Cu3CaYS4 (P-43m)

Cu3CaYS4 was built from Na3CaYSe4 (P-43m; itself a randomly generated crystal) by replacing Se by S, then replacing Na by Cu.

r2SCAN: meta-GGA DFT (VASP), gave the structure
B3LYP: hybrid DFT (Quantum ESPRESSO), at the r2SCAN geometry
PBEsol: plane-wave DFT (VASP), relaxed for itself
PET-OMAD-S: machine-learned potential, relaxed for itself

Computing times, on virtual CPUs of a shared Intel Xeon server
Method | k-points | One run
r2SCAN (VASP) | 4×4×4 | not given
r2SCAN (GPAW) | 4×4×4 | 3 min on 2 CPUs
PBEsol (VASP) | 4×4×4 | not given
rSCAN (VASP) | 4×4×4 | not given
B3LYP (Quantum ESPRESSO) | 2×2×2 | not given
PET-OMAD-S | n/a | under 1 s on 1 CPU
One run is the wall time to compute the 9-atom cell from scratch, at fixed geometry with those k-points, plus any analysis of its bands, orbitals and charges, which differs between methods.

A machine-learned potential finds that this structure, once disturbed, distorts and gains at least 179 meV per atom. The formation energy's elemental references include the S8 molecule.

The crystal is cubic (P-43m). Its primitive cell in extended XYZ format, in Å:
9
Lattice="0 -5.857 0 5.857 0 0 0 0 5.857" pbc="T T T"
Cu 2.928 0 0
Cu 0 -2.928 0
Cu 0 0 2.928
Ca 0 0 0
S 4.412 -1.445 1.445
S 1.445 -4.412 1.445
S 4.412 -4.412 4.412
S 1.445 -1.445 4.412
Y 2.928 -2.928 2.928

Y has 4 S at 2.57 Å.

Property | r2SCAN | B3LYP | PBEsol | PET-OMAD-S
Band gap (eV) | 1.58 | 3.03 | 1.25 | n/a
Formation energy (eV/atom) | −0.981 | n/a | −0.825 | −0.851
Volume per atom (Å³) | 22.32 | n/a | 21.58 | 21.53
Harmonic-mean electron mass (m_e) | 0.281 | n/a | 0.257 | n/a
Harmonic-mean hole mass (m_e) | 1.18 | n/a | n/a | n/a

In r2SCAN the gap is direct; the valence edge is mainly Cu d; the conduction edge is mainly Cu s and S s.

At 0 K, PET-OMAD-S finds almost no stiffness against one strain.